Relaxed structures: In0.5Al0.125Ga0.375As/In0.25Al0.75As0.875Sb0.125 on InP(001)

Each layer is strained to the substrate's lattice, and an alloy is one quasirandom cell.

A superlattice of the two layers (Al21As45Ga7In20Sb3), relaxed in r2SCAN:
96
Lattice="8.3226 0 0 0 8.3226 0 0 0 34.8547" pbc="T T T"
In 0.003 0.013 0.663
Al 4.17 4.05 0.749
In 0.001 4.145 0.652
In 4.171 0.109 0.752
As 2.171 4.103 2.133
As 6.163 4.212 2.175
As 2.06 0.04 2.258
As 6.272 8.243 2.295
In 6.239 2.107 3.748
In 2.121 6.195 3.697
Ga 6.212 6.191 3.667
In 2.094 2.116 3.802
As 8.216 6.128 5.101
As 4.281 6.237 5.209
As 8.313 2.183 5.306
As 4.182 2.074 5.363
Ga 4.202 4.198 6.629
Ga 8.281 4.214 6.64
Al 4.204 8.279 6.636
In 8.283 8.261 6.645
As 2.085 4.267 7.932
As 6.236 4.17 8.046
As 2.192 8.209 8.029
As 6.131 8.318 8.144
In 2.118 2.107 9.445
Ga 2.122 6.206 9.429
Ga 6.211 6.214 9.443
Ga 6.209 2.111 9.452
As 0.002 6.235 10.72
As 8.215 2.076 10.844
As 4.169 6.132 10.836
As 4.276 2.182 10.96
Al 4.204 4.205 12.35
In 8.274 4.203 12.354
In 4.206 8.273 12.357
In 8.268 8.269 12.354
As 2.188 4.188 13.719
As 2.075 8.303 13.839
As 6.126 4.288 13.877
As 6.237 8.198 14.001
In 2.126 2.121 15.296
In 6.195 2.117 15.362
In 2.108 6.206 15.378
Ga 6.201 6.202 15.432
As 0.028 2.204 16.81
As 8.236 6.128 16.833
As 4.234 6.24 16.939
As 4.127 2.079 16.958
In 0.006 0.029 18.248
Al 4.154 0.007 18.292
Al 0.01 4.137 18.275
Al 4.145 4.152 18.28
As 6.236 4.031 19.573
As 6.147 0.12 19.693
As 2.082 4.158 19.681
As 2.171 0.008 19.757
In 6.266 6.198 21.023
Al 2.12 2.098 21.12
Al 6.203 2.12 21.11
Al 2.042 6.231 21.056
As 8.312 2.107 22.388
As 0.079 6.224 22.479
As 4.177 2.122 22.58
Sb 4.088 6.225 22.686
In 8.25 0.028 23.97
Al 4.258 0.135 24.053
Al 4.162 4.048 24.135
In 0.013 4.139 24.052
Sb 2.152 0.02 25.591
As 6.17 0.021 25.582
As 2.176 4.135 25.571
As 6.157 4.146 25.557
Al 6.204 2.101 26.941
Al 6.19 6.225 26.925
Al 2.103 2.192 27.026
Al 2.121 6.126 27.01
As 8.303 2.198 28.236
As 8.298 6.136 28.264
As 4.163 2.101 28.379
As 4.176 6.229 28.408
In 0.019 0.034 29.703
Al 4.142 0.023 29.743
Al 8.306 4.136 29.712
Al 4.166 4.147 29.767
As 6.148 0.122 31.136
As 2.055 4.141 31.109
As 6.256 4.053 31.067
As 2.171 0.03 31.223
Al 2.023 6.22 32.475
In 6.289 6.231 32.508
Al 2.102 2.118 32.589
Al 6.22 2.11 32.573
As 8.31 2.076 33.892
As 4.178 2.19 33.998
As 0.107 6.247 33.961
Sb 4.059 6.152 34.091
